Relaxed crystal structures

Rb3Mn2Cl7 (I4/mmm), relaxed in PBE:
{"group": "I4/mmm", "cell": {"a": 5.082, "c": 26.384}, "sites": [["Rb", "2a", 0, 0, 0], ["Rb", "4e", 0, 0, 0.1817], ["Mn", "4e", 0, 0, 0.4029], ["Cl", "2b", 0, 0, 0.5], ["Cl", "4e", 0, 0, 0.3084], ["Cl", "8g", 0, 0.5, 0.0946]]}

MnCl2 (R-3m), relaxed in PBE:
{"group": "R-3m", "cell": {"a": 3.698, "c": 20.304}, "sites": [["Mn", "3a", 0, 0, 0], ["Cl", "6c", 0, 0, 0.265]]}

RbFeCl3 (Imm2), relaxed in PBE:
{"group": "Imm2", "cell": {"a": 7.278, "b": 11.631, "c": 12.588}, "sites": [["Rb", "2a", 0, 0, 0], ["Rb", "2b", 0, 0.5, 0.0048], ["Rb", "4d", 0, 0.2471, 0.6682], ["Fe", "4d", 0, 0.113, 0.3361], ["Fe", "4d", 0, 0.3867, 0.3338], ["Cl", "2a", 0, 0, 0.5013], ["Cl", "2b", 0, 0.5, 0.496], ["Cl", "4c", 0.2371, 0, 0.2483], ["Cl", "4c", 0.248, 0, 0.7597], ["Cl", "4d", 0, 0.2562, 0.1797], ["Cl", "8e", 0.2319, 0.2467, 0.4122]]}

NiMnCl4 (Imma), relaxed in PBE:
{"group": "Imma", "cell": {"a": 7.111, "b": 7.441, "c": 10.264}, "sites": [["Mn", "4a", 0, 0, 0], ["Ni", "4d", 0.25, 0.25, 0.75], ["Cl", "8h", 0, -0.0293, 0.2467], ["Cl", "8i", 0.2424, 0.25, -0.0132]]}

NiMnCl4 (P2/m), relaxed in PBE:
{"group": "P2/m", "cell": {"a": 6.258, "b": 3.589, "c": 6.72, "beta": 91.62}, "sites": [["Mn", "1a", 0, 0, 0], ["Ni", "1e", 0.5, 0.5, 0], ["Cl", "2m", 0.3521, 0, 0.1966], ["Cl", "2n", 0.8262, 0.5, 0.2042]]}

MnCl2 (P-3m1), relaxed in PBE:
{"group": "P-3m1", "cell": {"a": 7.324, "c": 5.789}, "sites": [["Mn", "3e", 0.5, 0, 0], ["Mn", "1b", 0, 0, 0.5], ["Cl", "6i", 0.1672, -0.1672, 0.251], ["Cl", "2d", "1/3", "2/3", 0.7719]]}

MnCl2 (C2/m), relaxed in PBE:
{"group": "C2/m", "cell": {"a": 6.353, "b": 18.282, "c": 5.872, "beta": 90.35}, "sites": [["Mn", "2c", 0, 0, 0.5], ["Mn", "4g", 0, 0.1955, 0], ["Mn", "4g", 0, 0.4032, 0], ["Cl", "4i", 0.3351, 0, 0.2448], ["Cl", "8j", 0.3331, 0.1986, 0.2272], ["Cl", "8j", 0.3328, 0.4007, 0.2536]]}

MnCl2 (P2/m), relaxed in PBE:
{"group": "P2/m", "cell": {"a": 6.359, "b": 10.988, "c": 5.906, "beta": 90.54}, "sites": [["Mn", "1c", 0, 0, 0.5], ["Mn", "2i", 0, 0.3266, 0], ["Mn", "2j", 0.5, 0.1599, 0], ["Mn", "1e", 0.5, 0.5, 0], ["Cl", "2m", 0.3357, 0, 0.2451], ["Cl", "4o", 0.334, 0.3291, 0.2281], ["Cl", "4o", 0.8335, 0.1648, 0.2522], ["Cl", "2n", 0.8356, 0.5, 0.2302]]}

Na2Mn3Cl8 (R-3m), relaxed in PBE:
{"group": "R-3m", "cell": {"a": 7.505, "c": 19.752}, "sites": [["Mn", "9e", 0.5, 0, 0], ["Na", "6c", 0, 0, 0.1576], ["Cl", "6c", 0, 0, 0.4036], ["Cl", "18h", 0.8239, 0.1761, 0.0723]]}

Mn2Br3Cl (P-3m1), relaxed in PBE:
{"group": "P-3m1", "cell": {"a": 7.633, "c": 6.181}, "sites": [["Mn", "3e", 0.5, 0, 0], ["Mn", "1b", 0, 0, 0.5], ["Br", "6i", 0.1685, -0.1685, 0.2559], ["Cl", "2d", "1/3", "2/3", 0.7996]]}

Mn2BrCl3 (P-3m1), relaxed in PBE:
{"group": "P-3m1", "cell": {"a": 7.41, "c": 5.831}, "sites": [["Mn", "3e", 0.5, 0, 0], ["Mn", "1b", 0, 0, 0.5], ["Cl", "6i", 0.1659, -0.1659, 0.2471], ["Br", "2d", "1/3", "2/3", 0.7444]]}
